Relaxed structures: Fm-3m BaF2(111) on Fm-3m K2S(111)

4 cells of BaF2(111) on 3 of K2S(111), with [1-10] along [1-21]; the film is strained by +3.6% and +3.6% in the plane and −2.9% along its normal. The learned potential PET-MAD placed the film on the substrate, for up to three pairs of terminations. DFT then relaxed up to 6 Å on each side of the interface, with the rest of the substrate held and the rest of the film rigid, and the same atoms of each slab alone.

The interface (24 Ba, 48 F, 30 K and 15 S atoms), relaxed in r2SCAN+rVV10:
117
Lattice="0 9.0208 0 -7.8122 -4.5104 0 0 0 53.76" pbc="T T F"
K -5.205 -3.002 6.805
K -7.809 1.509 6.805
K -2.6 1.509 6.805
S -7.806 -1.498 7.856
S -2.598 -1.498 7.856
S -5.202 3.012 7.856
K -7.802 -4.501 8.937
K -5.197 0.009 8.937
K -2.593 4.52 8.937
K -2.608 -1.505 11.057
K -5.213 3.005 11.057
K -0.004 3.005 11.057
S -5.208 0 12.099
S 0 0 12.099
S -2.604 4.51 12.099
K -5.208 -3.007 13.162
K -2.604 1.503 13.162
K 0 6.014 13.162
K -5.208 0 15.289
K 0 0 15.289
K -2.604 4.51 15.289
S -5.208 -3.007 16.352
S -2.604 1.503 16.352
S 0 6.014 16.352
K -2.604 -1.503 17.415
K -5.208 3.007 17.415
K 0 3.007 17.415
K -5.208 -3.007 19.541
K -2.604 1.503 19.541
K 0 6.014 19.541
S -2.604 -1.503 20.604
S -5.208 3.007 20.604
S 0 3.007 20.604
K -2.601 4.511 21.637
K -7.806 -4.508 21.689
K -5.205 0.002 21.685
K -7.754 -1.464 23.797
K -2.635 -1.474 23.792
K -5.179 2.963 23.798
S -2.585 4.519 24.76
S -7.785 4.523 24.893
S -5.188 0.008 24.95
K -2.422 1.584 25.834
K -5.189 5.868 25.822
K -0.118 6.119 25.808
F -1.309 2.289 28.157
F -5.083 4.66 28.171
F -1.143 6.731 28.164
F -5.098 0.06 28.758
Ba -7.721 4.56 28.822
Ba -7.706 -0.036 29.005
Ba -3.88 2.367 29.013
Ba -3.731 6.86 29.002
F -6.45 -2.276 29.746
F -2.418 0.057 29.75
F -6.459 2.38 29.751
F -2.501 4.566 29.819
F -7.71 4.566 31.524
F -7.713 0.04 31.563
F -3.813 2.326 31.568
F -3.788 6.823 31.562
Ba -6.405 -2.22 32.373
Ba -2.486 0.067 32.373
Ba -6.425 2.319 32.375
Ba -2.499 4.568 32.414
F -5.105 0.056 33.202
F -1.199 2.311 33.202
F -5.105 4.566 33.202
F -1.199 6.821 33.202
F -6.406 -2.197 35.012
F -2.5 0.058 35.012
F -6.406 2.313 35.012
F -2.5 4.568 35.012
Ba -5.104 0.057 35.833
Ba -1.198 2.312 35.833
Ba -5.104 4.567 35.833
Ba -1.198 6.823 35.833
F -7.709 0.056 36.653
F -3.803 2.311 36.653
F -7.709 4.566 36.653
F -3.803 6.821 36.653
F -5.104 0.058 38.462
F -1.198 2.313 38.462
F -5.104 4.568 38.462
F -1.198 6.824 38.462
Ba -7.708 0.057 39.283
Ba -3.802 2.312 39.283
Ba -7.708 4.567 39.283
Ba -3.802 6.823 39.283
F -6.407 -2.199 40.103
F -2.501 0.056 40.103
F -6.407 2.311 40.103
F -2.501 4.566 40.103
F -7.708 0.058 41.913
F -3.802 2.313 41.913
F -7.708 4.568 41.913
F -3.802 6.824 41.913
Ba -6.413 -2.198 42.748
Ba -2.507 0.057 42.748
Ba -6.413 2.312 42.748
Ba -2.507 4.567 42.748
F -5.104 0.059 43.584
F -1.198 2.314 43.584
F -5.104 4.569 43.584
F -1.198 6.825 43.584
F -6.407 -2.198 45.358
F -2.501 0.057 45.358
F -6.407 2.312 45.358
F -2.501 4.568 45.358
Ba -5.106 0.055 46.184
Ba -1.2 2.31 46.184
Ba -5.106 4.565 46.184
Ba -1.2 6.82 46.184
F -7.707 0.059 46.896
F -3.801 2.315 46.896
F -7.707 4.57 46.896
F -3.801 6.825 46.896

The strained slab of Fm-3m BaF2(111) alone (24 Ba and 48 F atoms), relaxed in r2SCAN+rVV10:
72
Lattice="0 9.0208 0 -7.8122 -4.5104 0 0 0 32" pbc="T T F"
F -5.085 0.064 6.661
F -1.179 2.319 6.661
F -5.085 4.574 6.661
F -1.179 6.829 6.661
Ba -7.692 0.064 7.373
Ba -3.786 2.32 7.373
Ba -7.692 4.575 7.373
Ba -3.786 6.83 7.373
F -6.387 -2.191 8.199
F -2.481 0.064 8.199
F -6.387 2.32 8.199
F -2.481 4.575 8.199
F -7.69 0.069 9.974
F -3.784 2.324 9.974
F -7.69 4.579 9.974
F -3.784 6.834 9.974
Ba -6.388 -2.187 10.811
Ba -2.482 0.068 10.811
Ba -6.388 2.323 10.811
Ba -2.482 4.578 10.811
F -5.085 0.069 11.646
F -1.179 2.324 11.646
F -5.085 4.579 11.646
F -1.179 6.834 11.646
F -6.387 -2.184 13.456
F -2.481 0.071 13.456
F -6.387 2.326 13.456
F -2.481 4.581 13.456
Ba -5.085 0.07 14.276
Ba -1.179 2.325 14.276
Ba -5.085 4.58 14.276
Ba -1.179 6.835 14.276
F -7.689 0.069 15.096
F -3.783 2.324 15.096
F -7.689 4.579 15.096
F -3.783 6.834 15.096
F -5.085 0.071 16.906
F -1.179 2.326 16.906
F -5.085 4.581 16.906
F -1.179 6.836 16.906
Ba -7.689 0.07 17.727
Ba -3.783 2.325 17.727
Ba -7.689 4.58 17.727
Ba -3.783 6.835 17.727
F -6.387 -2.187 18.546
F -2.481 0.069 18.546
F -6.387 2.324 18.546
F -2.481 4.579 18.546
F -7.689 -4.44 20.356
F -3.783 -2.184 20.356
F -7.689 0.071 20.356
F -3.783 2.326 20.356
Ba -6.394 -2.185 21.191
Ba -2.488 0.07 21.191
Ba -6.394 2.325 21.191
Ba -2.488 4.58 21.191
F -5.084 0.072 22.028
F -1.178 2.327 22.028
F -5.084 4.582 22.028
F -1.178 6.837 22.028
F -6.388 -2.185 23.802
F -2.482 0.07 23.802
F -6.388 2.325 23.802
F -2.482 4.58 23.802
Ba -5.087 0.067 24.628
Ba -1.181 2.322 24.628
Ba -5.087 4.578 24.628
Ba -1.181 6.833 24.628
F -7.688 -4.438 25.339
F -3.782 -2.183 25.339
F -7.688 0.072 25.339
F -3.782 2.327 25.339
